Relaxed surfaces of Fe3PdN (Pm-3m)

Miller indices refer to the conventional cell with roughly a = 3.9 Å. A slab's termination, or an adsorbate's site, needn't be the most stable one. Unless it was free, the lattice is the bulk crystal's, which may come from another functional.

A (100) slab (9 Fe, 3 N and 3 Pd atoms, net moment 27.8 μB), relaxed in r2SCAN with the first 5 atoms held:
15
Lattice="3.8459 0 0 0 3.8459 0 0 0 23.8947" pbc="T T F"
Pd 0 0 10.986
Fe 1.923 1.923 10.986
Fe 1.923 0 12.909
Fe 0 1.923 12.909
N 1.923 1.923 12.909
Fe 1.923 1.923 7.067
Pd 0 0 7.209
Fe 1.923 0 9.069
Fe 0 1.923 9.069
N 1.923 1.923 9.081
Pd 0 0 14.819
Fe 1.923 1.923 14.848
Fe 1.923 0 16.64
Fe 0 1.923 16.64
N 1.923 1.923 16.869

A (111) slab (30 Fe, 10 N and 10 Pd atoms, net moment 92.7 μB), relaxed in r2SCAN:
50
Lattice="5.4389 0 0 0 9.4204 0 0 0 25.3821" pbc="T T F"
N 0 0.051 7.187
Fe 1.365 0.847 8.12
Fe 4.074 0.847 8.12
Fe 2.719 3.221 8.237
Fe 0 7.957 8.201
Pd 2.719 7.835 8.307
Pd 0 3.166 8.373
Fe 1.477 5.4 8.358
Fe 3.961 5.4 8.358
N 0 6.313 9.236
N 2.719 1.572 9.287
Pd 0 -0.001 10.422
Fe 2.719 0.012 10.435
Fe 1.344 7.046 10.432
Fe 4.095 7.046 10.432
Fe 1.369 2.318 10.504
Fe 4.07 2.318 10.504
Fe 0 4.742 10.48
Pd 2.719 4.665 10.532
N 2.719 7.833 11.529
N 0 3.148 11.609
Fe 1.353 8.608 12.644
Fe 4.086 8.608 12.644
Fe 0 1.57 12.691
Pd 2.719 1.57 12.691
Fe 1.353 3.952 12.738
Fe 4.086 3.952 12.738
Pd 0 6.28 12.691
Fe 2.719 6.28 12.691
N 0 9.413 13.773
N 2.719 4.728 13.853
Fe 1.369 0.822 14.879
Fe 4.07 0.822 14.879
Fe 2.719 3.129 14.947
Fe 1.344 5.514 14.95
Fe 4.095 5.514 14.95
Fe 0 7.818 14.902
Pd 2.719 7.895 14.85
Pd 0 3.141 14.96
N 2.719 1.568 16.095
N 0 6.248 16.146
Fe 1.477 7.161 17.024
Fe 3.961 7.161 17.024
Pd 0 9.394 17.009
Pd 2.719 4.725 17.075
Fe 2.719 9.34 17.145
Fe 0 4.603 17.181
Fe 1.365 2.293 17.262
Fe 4.074 2.293 17.262
N 0 3.089 18.195

A (110) slab (12 Fe, 4 N and 4 Pd atoms, net moment 37 μB), relaxed in r2SCAN with the first 10 atoms held:
20
Lattice="3.8459 0 0 0 5.4389 0 0 0 23.7981" pbc="T T F"
Pd 0 0 9.859
Fe 0 2.719 9.859
N 1.923 2.719 9.859
Fe 1.923 1.36 11.219
Fe 1.923 4.079 11.219
Fe 0 0 12.579
N 1.923 0 12.579
Pd 0 2.719 12.579
Fe 1.923 1.36 13.939
Fe 1.923 4.079 13.939
Fe 0 0 7.146
N 1.923 0 7.08
Pd 0 2.719 7.307
Fe 1.923 1.35 8.438
Fe 1.923 4.089 8.438
Fe 0 2.719 15.223
Pd 0 0 15.35
N 1.923 2.719 15.305
Fe 1.923 1.213 16.482
Fe 1.923 4.226 16.482

A (211) slab (21 Fe, 7 N and 7 Pd atoms, net moment 64.7 μB), relaxed in r2SCAN with the first 12 atoms held:
35
Lattice="5.4389 0 0 0 6.6612 0 0 0 25.2705" pbc="T T F"
Fe 1.36 2.22 11.065
Fe 4.079 2.22 11.065
N 0 1.11 11.85
Pd 0 4.441 11.85
Fe 2.719 4.441 11.85
Fe 1.36 0 12.635
Fe 4.079 0 12.635
Fe 0 2.22 13.42
Pd 2.719 2.22 13.42
N 2.719 5.551 13.42
Fe 1.36 4.441 14.205
Fe 4.079 4.441 14.205
Pd 2.719 4.63 7.261
Fe 0 4.153 7.388
Fe 1.452 0.175 8.094
Fe 3.987 0.175 8.094
Fe 2.719 2.332 8.52
N 0 5.641 8.619
Pd 0 2.183 8.782
Fe 1.335 4.472 9.481
Fe 4.104 4.472 9.481
Pd 2.719 0.024 10.324
N 2.719 3.356 10.262
Fe 0 6.633 10.296
Pd 0 0.019 14.992
Fe 2.719 0.096 14.97
N 0 3.284 15.033
Fe 1.397 2.244 15.881
Fe 4.042 2.244 15.881
Pd 2.719 4.5 16.419
Fe 0 4.341 16.645
N 2.719 1.151 16.699
Fe 1.374 6.572 17.236
Fe 4.065 6.572 17.236
N 0 5.618 17.968

A (310) slab (54 Fe, 18 N and 18 Pd atoms, net moment 165.7 μB), relaxed in r2SCAN:
90
Lattice="7.6917 0 0 0 12.1617 0 0 0 25.2256" pbc="T T F"
Fe 1.923 4.417 7.438
Fe 1.923 9.692 7.359
N 1.923 2.508 7.548
N 5.769 2.329 7.69
Fe 3.885 2.603 7.836
Fe 7.653 2.603 7.836
Pd 3.964 8.322 7.88
Pd 7.574 8.322 7.88
Fe 1.923 6.845 8.303
Fe 1.923 0.82 8.448
Fe 5.769 0.625 8.479
Fe 5.769 6.505 8.516
N 1.923 11.086 8.772
Fe 3.848 10.874 8.9
N 5.769 10.927 8.879
Fe 7.689 10.874 8.9
Pd 0.044 5.014 8.975
Pd 3.802 5.014 8.975
Fe 5.769 3.146 9.437
Fe 1.923 3.054 9.457
Fe 5.769 9.171 9.598
Fe 1.923 9.269 9.648
Pd 3.889 1.203 10.168
Pd 7.649 1.203 10.168
Fe 0.003 7.363 10.286
N 1.923 7.422 10.256
Fe 3.843 7.363 10.286
N 5.769 7.386 10.326
Fe 1.923 11.569 10.711
Fe 5.769 5.511 10.79
Fe 1.923 5.555 10.792
Fe 5.769 11.532 10.79
Fe 0.001 3.647 11.333
Fe 3.845 3.647 11.333
N 1.923 3.656 11.273
N 5.769 3.655 11.306
Pd 3.872 9.769 11.454
Pd 7.666 9.769 11.454
Fe 1.923 1.818 11.925
Fe 5.769 1.842 12.023
Fe 1.923 7.942 12.09
Fe 5.769 7.944 12.138
Fe 0 0 12.613
Fe 3.846 0 12.613
Pd 0 6.081 12.613
Pd 3.846 6.081 12.613
N 1.923 12.158 12.575
N 5.769 0.004 12.65
Fe 1.923 4.218 13.088
Fe 5.769 4.22 13.135
Fe 1.923 10.32 13.202
Fe 5.769 10.344 13.3
Pd 0.026 2.393 13.772
Pd 3.82 2.393 13.772
Fe -0.001 8.515 13.893
N 1.923 8.507 13.92
Fe 3.846 8.515 13.893
N 5.769 8.505 13.953
Fe 1.923 0.63 14.435
Fe 5.769 6.607 14.434
Fe 1.923 6.651 14.435
Fe 5.769 0.593 14.515
N 1.923 4.776 14.9
Fe 3.849 4.798 14.939
Fe 7.688 4.798 14.939
N 5.769 4.739 14.97
Pd 0.043 10.959 15.058
Pd 3.803 10.959 15.058
Fe 5.769 2.893 15.577
Fe 1.923 2.991 15.628
Fe 1.923 9.015 15.789
Fe 5.769 9.108 15.768
N 1.923 1.235 16.347
Fe 0.003 1.288 16.326
Fe 3.843 1.288 16.326
Pd 3.89 7.148 16.25
Pd 7.648 7.148 16.25
N 5.769 1.076 16.453
Fe 1.923 5.657 16.71
Fe 1.923 11.537 16.747
Fe 5.769 11.342 16.778
Fe 5.769 5.317 16.923
Pd 0.118 3.839 17.345
Pd 3.728 3.839 17.345
Fe 0.039 9.559 17.39
Fe 3.807 9.559 17.39
N 1.923 9.832 17.535
N 5.769 9.653 17.677
Fe 5.769 7.745 17.788
Fe 5.769 2.47 17.867
